Relaxed structures from a DFT study of AsH3 adsorbed on amorphous HfO2 with 6.7 OH per nm²

They can include metastable forms and reference structures, such as a clean host or a free molecule. Learned potentials proposed many of the starting structures, and made any amorphous part.

A slab (AsH17Hf28O63), relaxed in r2SCAN+rVV10 with the first 49 atoms held:
109
Lattice="11.0452 0 0 -0.3012 10.8186 0 0 0 30" pbc="T T F"
H 3.936 6.808 5
O 4.146 7.473 5.655
H 0.503 1.544 6.021
H 2.618 3.776 6.006
O 1.034 0.885 6.479
O 1.971 3.436 6.627
H 6.892 8.544 6.691
O 1.544 9.102 6.869
O 9.528 8.735 7.066
Hf 3.057 7.979 7.209
H 4.377 10.627 7.22
O 2.018 6.307 7.3
O 4.565 9.685 7.311
O 6.901 8.257 7.61
Hf -0.088 9.996 7.559
O 10.165 4.413 7.75
Hf 2.333 1.742 7.914
O 4.261 1.958 7.916
Hf 1.026 4.792 7.981
H 6.879 6.044 7.958
O 9.872 0.572 8.287
O 6.962 5.309 8.578
O 7.571 2.533 8.751
Hf 8.725 8.243 8.782
O 1.72 0.124 8.932
Hf 5.617 9.168 9.042
O 1.548 3.061 9.13
Hf 8.717 4.309 9.109
O 3.958 7.954 9.117
Hf 5.618 2.347 9.356
O 9.403 6.454 9.389
O 10.53 9.066 9.431
O 5.564 0.263 9.567
Hf 8.797 1.012 9.78
O 7.66 9.826 9.836
O 0.983 5.385 9.872
O 5.046 4.194 9.951
O 6.887 7.56 9.973
O 9.74 2.813 10.215
Hf 6.206 5.764 10.69
O 1.466 8.172 10.661
Hf 0.733 10.249 10.7
Hf -0.152 6.857 10.828
Hf 0.517 3.438 10.92
O 7.726 4.499 10.956
O 4.279 2.079 11.061
O 6.846 1.814 11.203
Hf 3.387 7.977 11.179
O 5.192 9.052 11.168
O 9.969 0.16 11.249
O 0.987 1.48 11.339
O 4.174 6.113 11.329
O 2.796 10.171 11.546
Hf 5.168 0.301 11.638
O 10.296 5.037 11.594
Hf 4.027 4.002 11.768
O 9.403 8.091 11.793
Hf 7.379 8.707 11.756
O 2.087 3.876 12.161
O 6.736 6.888 12.472
O 6.688 10.462 12.52
Hf 7.479 3.125 12.604
O 5.775 4.25 12.607
O 0.45 9.899 12.725
O 0.39 6.868 12.918
Hf 10.788 1.059 12.978
O 8.856 1.716 13.225
O -0.076 3.151 13.227
O 3.017 8.107 13.244
O 4.412 0.161 13.521
Hf 10.224 5.15 13.579
Hf 10.154 8.588 13.75
O 8.286 4.681 13.816
O 7.945 8.762 13.849
Hf 2.243 10.078 13.753
H 5.805 4.855 13.928
O 3.203 5.204 14.014
O 1.565 1.226 14.072
O 6.554 1.875 14.096
Hf 7.927 0.146 14.187
Hf 1.86 3.321 14.156
O 3.901 2.864 14.287
Hf 7.417 6.694 14.379
Hf 1.927 6.8 14.376
O 9.643 10.514 14.38
O 9.456 6.83 14.621
O 0.745 5.043 14.82
O 5.889 5.292 14.851
O 0.99 8.614 14.861
Hf 4.919 1.315 15.076
O 6.169 10.648 15.674
O 3.099 10.672 15.703
Hf 4.184 4.665 15.793
O 6.614 7.643 15.949
H 6.066 9.711 15.927
H 10.134 2.918 16.191
O 2.344 3.582 16.245
O 2.956 6.445 16.173
As 8.865 2.132 16.449
H 2.488 10.724 16.443
H 6.029 7.135 16.531
O 5.033 2.785 16.614
H 8.009 3.361 16.637
H 1.675 4.168 16.618
H 3.159 6.904 16.991
O 4.907 5.506 17.493
H 5.231 2.769 17.551
H 9.159 1.954 17.925
H 5.673 5.17 17.962

A slab (AsH17Hf28O63), relaxed in r2SCAN+rVV10 with the first 49 atoms held:
109
Lattice="11.0452 0 0 -0.3012 10.8186 0 0 0 30" pbc="T T F"
H 3.936 6.808 5
O 4.146 7.473 5.655
H 0.503 1.544 6.021
H 2.618 3.776 6.006
O 1.034 0.885 6.479
O 1.971 3.436 6.627
H 6.892 8.544 6.691
O 1.544 9.102 6.869
O 9.528 8.735 7.066
Hf 3.057 7.979 7.209
H 4.377 10.627 7.22
O 2.018 6.307 7.3
O 4.565 9.685 7.311
O 6.901 8.257 7.61
Hf -0.088 9.996 7.559
O 10.165 4.413 7.75
Hf 2.333 1.742 7.914
O 4.261 1.958 7.916
Hf 1.026 4.792 7.981
H 6.879 6.044 7.958
O 9.872 0.572 8.287
O 6.962 5.309 8.578
O 7.571 2.533 8.751
Hf 8.725 8.243 8.782
O 1.72 0.124 8.932
Hf 5.617 9.168 9.042
O 1.548 3.061 9.13
Hf 8.717 4.309 9.109
O 3.958 7.954 9.117
Hf 5.618 2.347 9.356
O 9.403 6.454 9.389
O 10.53 9.066 9.431
O 5.564 0.263 9.567
Hf 8.797 1.012 9.78
O 7.66 9.826 9.836
O 0.983 5.385 9.872
O 5.046 4.194 9.951
O 6.887 7.56 9.973
O 9.74 2.813 10.215
Hf 6.206 5.764 10.69
O 1.466 8.172 10.661
Hf 0.733 10.249 10.7
Hf -0.152 6.857 10.828
Hf 0.517 3.438 10.92
O 7.726 4.499 10.956
O 4.279 2.079 11.061
O 6.846 1.814 11.203
Hf 3.387 7.977 11.179
O 5.192 9.052 11.168
O 9.961 0.164 11.259
O 0.983 1.48 11.34
O 4.174 6.113 11.33
O 2.796 10.18 11.549
Hf 5.153 0.299 11.634
O 10.297 5.038 11.597
Hf 7.384 8.695 11.746
Hf 4.029 3.999 11.777
O 9.408 8.092 11.794
O 2.086 3.887 12.159
O 6.737 6.886 12.468
O 6.692 10.458 12.488
Hf 7.487 3.129 12.6
O 5.784 4.252 12.603
O 0.451 9.906 12.729
O 0.393 6.871 12.919
Hf 10.79 1.062 12.989
O -0.071 3.153 13.227
O 3.019 8.114 13.241
O 8.861 1.724 13.256
O 4.44 0.142 13.531
Hf 10.234 5.153 13.583
O 8.29 4.693 13.81
Hf 10.161 8.597 13.755
O 7.942 8.764 13.839
Hf 2.252 10.088 13.761
H 5.81 4.871 13.911
O 3.213 5.213 14.014
Hf 7.911 0.131 14.141
O 1.568 1.226 14.071
O 6.566 1.873 14.087
O 3.896 2.854 14.233
Hf 1.865 3.326 14.154
Hf 7.429 6.699 14.381
Hf 1.934 6.805 14.373
O 9.628 10.522 14.395
O 9.47 6.837 14.623
O 0.759 5.044 14.821
O 5.895 5.311 14.833
O 0.996 8.625 14.859
Hf 4.922 1.35 15.073
O 3.117 10.702 15.707
O 6.25 10.735 15.718
H 9.315 2.619 15.788
Hf 4.203 4.699 15.797
O 6.673 7.62 15.981
H 6.147 9.818 16.034
O 2.402 3.558 16.232
O 2.963 6.475 16.164
H 2.521 10.757 16.459
O 5.119 2.855 16.57
H 9.367 4.646 16.63
H 6.099 7.111 16.576
H 1.731 4.093 16.671
As 8.633 3.354 16.924
H 5.966 2.968 17.021
H 3.164 6.933 16.985
O 4.923 5.578 17.473
H 9.673 2.913 17.937
H 5.538 5.144 18.067

A slab (AsH17Hf28O63), relaxed in r2SCAN+rVV10 with the first 49 atoms held:
109
Lattice="11.0452 0 0 -0.3012 10.8186 0 0 0 30" pbc="T T F"
H 3.936 6.808 5
O 4.146 7.473 5.655
H 0.503 1.544 6.021
H 2.618 3.776 6.006
O 1.034 0.885 6.479
O 1.971 3.436 6.627
H 6.892 8.544 6.691
O 1.544 9.102 6.869
O 9.528 8.735 7.066
Hf 3.057 7.979 7.209
H 4.377 10.627 7.22
O 2.018 6.307 7.3
O 4.565 9.685 7.311
O 6.901 8.257 7.61
Hf -0.088 9.996 7.559
O 10.165 4.413 7.75
Hf 2.333 1.742 7.914
O 4.261 1.958 7.916
Hf 1.026 4.792 7.981
H 6.879 6.044 7.958
O 9.872 0.572 8.287
O 6.962 5.309 8.578
O 7.571 2.533 8.751
Hf 8.725 8.243 8.782
O 1.72 0.124 8.932
Hf 5.617 9.168 9.042
O 1.548 3.061 9.13
Hf 8.717 4.309 9.109
O 3.958 7.954 9.117
Hf 5.618 2.347 9.356
O 9.403 6.454 9.389
O 10.53 9.066 9.431
O 5.564 0.263 9.567
Hf 8.797 1.012 9.78
O 7.66 9.826 9.836
O 0.983 5.385 9.872
O 5.046 4.194 9.951
O 6.887 7.56 9.973
O 9.74 2.813 10.215
Hf 6.206 5.764 10.69
O 1.466 8.172 10.661
Hf 0.733 10.249 10.7
Hf -0.152 6.857 10.828
Hf 0.517 3.438 10.92
O 7.726 4.499 10.956
O 4.279 2.079 11.061
O 6.846 1.814 11.203
Hf 3.387 7.977 11.179
O 5.192 9.052 11.168
O 9.955 0.165 11.264
O 0.979 1.477 11.338
O 4.173 6.113 11.326
O 2.796 10.18 11.548
Hf 5.153 0.3 11.635
O 10.301 5.038 11.603
Hf 7.384 8.696 11.744
Hf 4.026 4.008 11.766
O 9.406 8.091 11.791
O 2.09 3.867 12.161
O 6.731 6.885 12.467
O 6.691 10.458 12.488
Hf 7.481 3.124 12.604
O 5.773 4.238 12.608
O 0.45 9.903 12.728
O 0.391 6.874 12.918
Hf 10.791 1.063 12.992
O -0.067 3.153 13.232
O 3.026 8.112 13.237
O 8.861 1.727 13.265
O 4.433 0.147 13.532
Hf 10.231 5.146 13.59
O 8.277 4.699 13.795
Hf 10.162 8.59 13.752
O 7.943 8.761 13.836
Hf 2.248 10.084 13.76
H 5.801 4.864 13.92
O 3.22 5.195 14.007
Hf 7.915 0.127 14.14
O 1.574 1.222 14.07
O 6.561 1.861 14.089
Hf 1.867 3.327 14.164
O 3.901 2.852 14.312
Hf 7.422 6.695 14.377
Hf 1.943 6.799 14.368
O 9.631 10.518 14.394
O 9.462 6.833 14.623
O 0.773 5.06 14.805
O 5.888 5.305 14.84
O 1 8.617 14.857
Hf 4.93 1.32 15.089
O 3.118 10.675 15.71
O 6.255 10.705 15.717
Hf 4.198 4.67 15.802
O 6.652 7.632 15.967
H 6.162 9.78 16.015
O 2.358 3.59 16.247
O 2.977 6.461 16.159
H 7.947 2.573 16.278
H 2.517 10.727 16.459
O 5.07 2.807 16.609
As 9.037 3.561 16.64
H 1.685 4.157 16.64
H 6.069 7.124 16.552
H 8.023 4.658 16.913
H 3.183 6.924 16.974
H 5.634 2.842 17.383
O 4.925 5.538 17.484
H 5.617 5.18 18.041
H 9.051 3.124 18.098
